Relaxed structures: P-62m SrP(10-10) on Fd-3m Ge(100)

2 cells of SrP(10-10) on 6 of Ge(100), with [1-210] along [011]; the film is strained by −0.4% and −0.7% in the plane and +0.5% along its normal. The learned potential PET-MAD placed the film on the substrate, for up to three pairs of terminations. DFT then relaxed up to 6 Å on each side of the interface, with the rest of the substrate held and the rest of the film rigid, and the same atoms of each slab alone.

The interface (96 Ge, 12 H, 48 P and 48 Sr atoms), relaxed in r2SCAN+rVV10:
204
Lattice="8.0016 0 0 0 12.0024 0 0 0 64" pbc="T T F"
H 1.194 2.016 6.979
H 2.812 2.007 6.984
H 5.195 2.016 6.979
H 6.813 2.007 6.984
H 1.194 6.016 6.979
H 2.812 6.008 6.984
H 5.195 6.016 6.979
H 6.813 6.008 6.984
H 1.194 10.017 6.979
H 2.812 10.009 6.984
H 5.195 10.017 6.979
H 6.813 10.009 6.984
Ge 0.005 2.009 7.924
Ge 4.006 2.009 7.924
Ge 0.005 6.01 7.924
Ge 4.006 6.01 7.924
Ge 0.005 10.011 7.924
Ge 4.006 10.011 7.924
Ge 0.003 0.008 9.301
Ge 4.004 0.008 9.301
Ge 0.003 4.009 9.301
Ge 4.004 4.009 9.301
Ge 0.003 8.01 9.301
Ge 4.004 8.01 9.301
Ge 2.004 0.005 10.71
Ge 6.004 0.005 10.71
Ge 2.004 4.005 10.71
Ge 6.004 4.005 10.71
Ge 2.004 8.006 10.71
Ge 6.004 8.006 10.71
Ge 2.001 2.004 12.131
Ge 6.002 2.004 12.131
Ge 2.001 6.005 12.131
Ge 6.002 6.005 12.131
Ge 2.001 10.006 12.131
Ge 6.002 10.006 12.131
Ge 0 2 13.548
Ge 4.001 2 13.548
Ge 0 6.001 13.548
Ge 4.001 6.001 13.548
Ge 0 10.002 13.548
Ge 4.001 10.002 13.548
Ge 0 0 14.962
Ge 4.001 0 14.962
Ge 0 4.001 14.962
Ge 4.001 4.001 14.962
Ge 0 8.002 14.962
Ge 4.001 8.002 14.962
Ge 2 0 16.377
Ge 6.001 0 16.377
Ge 2 4.001 16.377
Ge 6.001 4.001 16.377
Ge 2 8.002 16.377
Ge 6.001 8.002 16.377
Ge 2 2 17.791
Ge 6.001 2 17.791
Ge 2 6.001 17.791
Ge 6.001 6.001 17.791
Ge 2 10.002 17.791
Ge 6.001 10.002 17.791
Ge 0 2 19.206
Ge 4.001 2 19.206
Ge 0 6.001 19.206
Ge 4.001 6.001 19.206
Ge 0 10.002 19.206
Ge 4.001 10.002 19.206
Ge 0 0 20.62
Ge 4.001 0 20.62
Ge 0 4.001 20.62
Ge 4.001 4.001 20.62
Ge 0 8.002 20.62
Ge 4.001 8.002 20.62
Ge 2 0 22.035
Ge 6.001 0 22.035
Ge 2 4.001 22.035
Ge 6.001 4.001 22.035
Ge 2 8.002 22.035
Ge 6.001 8.002 22.035
Ge 2 2 23.449
Ge 6.001 2 23.449
Ge 2 6.001 23.449
Ge 6.001 6.001 23.449
Ge 2 10.002 23.449
Ge 6.001 10.002 23.449
Ge 7.982 5.965 24.837
Ge 0.009 9.936 24.85
Ge 4.007 1.954 24.885
Ge 7.999 2.064 24.867
Ge 4.01 5.991 24.93
Ge 3.993 10.082 24.855
Ge 0.031 11.997 26.122
Ge 3.994 8.107 26.237
Ge 4.003 3.91 26.336
Ge 0.004 7.908 26.271
Ge 3.963 0.003 26.405
Ge 7.966 4.057 26.364
Ge 6.126 11.969 27.613
Ge 2.018 7.947 27.678
Ge 5.988 8.041 27.678
Ge 1.851 11.995 27.739
Ge 1.991 3.976 27.765
Ge 5.966 3.959 27.881
Ge 5.26 6.104 28.997
Ge 6.822 10.025 28.959
Ge 6.749 1.831 29.085
Ge 2.717 5.989 29.119
Ge 1.403 9.912 29.066
Ge 1.308 1.997 29.188
Sr 3.486 8.544 31.003
Sr 3.675 2.788 31.054
P 5.999 10.594 31.137
P 6.068 0.876 31.235
P 5.972 6.528 31.209
Sr 0.755 5.472 31.407
Sr 0.852 11.757 31.411
P 6.097 4.396 31.751
P 1.985 7.515 33.529
Sr 7.17 8.617 33.454
P 2.063 9.766 33.547
P 2.128 1.49 33.59
P 2.065 3.725 33.586
Sr 4.487 11.63 33.571
Sr 7.236 2.603 33.685
Sr 4.387 5.63 33.699
Sr 0.816 5.632 35.703
Sr 0.846 11.612 35.71
P 6.024 0.779 35.913
P 6.071 4.459 35.916
P 6.024 6.78 35.913
P 6.071 10.46 35.916
Sr 3.482 2.623 36.097
Sr 3.482 8.624 36.097
Sr 7.483 2.622 38.065
Sr 7.483 8.623 38.065
P 2.071 4.457 38.247
P 2.071 10.458 38.247
P 2.024 0.776 38.251
P 2.024 6.778 38.251
Sr 4.835 5.627 38.448
Sr 4.835 11.629 38.448
P 6.096 1.489 40.589
Sr 3.172 2.6 40.589
P 6.016 3.745 40.589
Sr 0.508 5.594 40.589
P 6.096 7.49 40.589
Sr 3.172 8.601 40.589
P 6.016 9.747 40.589
Sr 0.508 11.596 40.589
Sr 4.835 5.626 42.732
Sr 4.835 11.627 42.732
P 2.023 0.779 42.926
P 2.07 4.459 42.93
P 2.023 6.78 42.926
P 2.07 10.46 42.93
Sr 7.483 2.623 43.111
Sr 7.483 8.624 43.111
Sr 3.482 2.622 45.078
Sr 3.482 8.623 45.078
P 6.025 0.776 45.265
P 6.072 4.457 45.261
P 6.025 6.778 45.265
P 6.072 10.458 45.261
Sr 0.834 5.627 45.462
Sr 0.834 11.629 45.462
P 2.095 1.489 47.603
Sr 7.173 2.6 47.602
P 2.015 3.745 47.603
Sr 4.509 5.594 47.603
P 2.095 7.49 47.603
Sr 7.173 8.601 47.602
P 2.015 9.747 47.603
Sr 4.509 11.596 47.603
Sr 0.834 5.626 49.745
Sr 0.834 11.627 49.745
P 6.024 0.779 49.94
P 6.071 4.459 49.944
P 6.024 6.78 49.94
P 6.071 10.46 49.944
Sr 3.482 2.623 50.124
Sr 3.482 8.624 50.124
Sr 7.483 2.622 52.092
Sr 7.483 8.623 52.092
P 2.024 0.776 52.278
P 2.071 4.457 52.274
P 2.024 6.778 52.278
P 2.071 10.458 52.274
Sr 4.835 5.627 52.475
Sr 4.835 11.629 52.475
Sr 3.157 2.617 54.627
Sr 0.481 5.614 54.553
Sr 3.157 8.618 54.627
Sr 0.481 11.615 54.553
P 6.049 1.486 54.702
P 6.051 3.751 54.704
P 6.049 7.487 54.702
P 6.051 9.752 54.704
Sr 4.689 5.617 56.75
Sr 4.689 11.619 56.75
P 2.025 0.728 56.844
P 2.026 4.497 56.84
P 2.025 6.729 56.844
P 2.026 10.498 56.84
Sr 7.83 2.614 57.03
Sr 7.83 8.615 57.03

The strained slab of P-62m SrP(10-10) alone (48 P and 48 Sr atoms), relaxed in r2SCAN+rVV10:
96
Lattice="8.0016 0 0 0 12.0024 0 0 0 40.32" pbc="T T F"
Sr 3.811 2.609 7.24
Sr 3.811 8.61 7.24
P 5.997 0.735 7.391
P 5.998 4.481 7.391
P 5.998 6.736 7.391
P 5.998 10.482 7.392
Sr 0.634 5.611 7.561
Sr 0.634 11.612 7.561
P 2.029 1.488 9.552
Sr 7.123 2.611 9.613
P 2.031 3.736 9.552
P 2.029 7.489 9.552
Sr 7.123 8.612 9.613
P 2.031 9.737 9.552
Sr 4.473 5.608 9.691
Sr 4.473 11.609 9.691
Sr 0.81 5.619 11.765
Sr 0.81 11.62 11.765
P 6.009 0.773 11.979
P 6.056 4.454 11.983
P 6.009 6.774 11.979
P 6.056 10.455 11.983
Sr 3.467 2.617 12.164
Sr 3.467 8.618 12.164
Sr 7.468 2.617 14.131
Sr 7.468 8.618 14.131
P 2.009 0.771 14.318
P 2.056 4.452 14.314
P 2.009 6.772 14.318
P 2.056 10.453 14.314
Sr 4.82 5.622 14.515
Sr 4.82 11.623 14.515
P 6.081 1.483 16.656
Sr 3.157 2.595 16.655
P 6.001 3.74 16.656
Sr 0.493 5.589 16.656
P 6.081 7.485 16.656
Sr 3.157 8.596 16.655
P 6.001 9.741 16.656
Sr 0.493 11.59 16.656
Sr 4.82 5.621 18.798
Sr 4.82 11.622 18.798
P 2.008 0.773 18.993
P 2.055 4.454 18.997
P 2.008 6.774 18.993
P 2.055 10.455 18.997
Sr 7.468 2.617 19.177
Sr 7.468 8.618 19.177
Sr 3.467 2.617 21.145
Sr 3.467 8.618 21.145
P 6.01 0.771 21.331
P 6.056 4.452 21.327
P 6.01 6.772 21.331
P 6.056 10.453 21.327
Sr 0.819 5.622 21.528
Sr 0.819 11.623 21.528
P 2.08 1.483 23.669
Sr 7.158 2.595 23.669
P 2 3.74 23.669
Sr 4.494 5.589 23.669
P 2.08 7.485 23.669
Sr 7.158 8.596 23.669
P 2 9.741 23.669
Sr 4.494 11.59 23.669
Sr 0.819 5.621 25.812
Sr 0.819 11.622 25.812
P 6.009 0.773 26.006
P 6.056 4.454 26.01
P 6.009 6.774 26.006
P 6.056 10.455 26.01
Sr 3.467 2.617 26.191
Sr 3.467 8.618 26.191
Sr 7.468 2.617 28.158
Sr 7.468 8.618 28.158
P 2.009 0.771 28.345
P 2.056 4.452 28.341
P 2.009 6.772 28.345
P 2.056 10.453 28.341
Sr 4.82 5.622 28.542
Sr 4.82 11.623 28.542
Sr 0.466 5.609 30.619
Sr 0.466 11.61 30.619
Sr 3.142 2.612 30.694
Sr 3.142 8.613 30.694
P 6.034 1.481 30.769
P 6.036 3.745 30.77
P 6.034 7.482 30.769
P 6.036 9.747 30.77
Sr 4.674 5.612 32.816
Sr 4.674 11.613 32.816
P 2.01 0.723 32.911
P 2.01 4.492 32.907
P 2.01 6.724 32.911
P 2.01 10.493 32.907
Sr 7.815 2.608 33.097
Sr 7.815 8.61 33.097
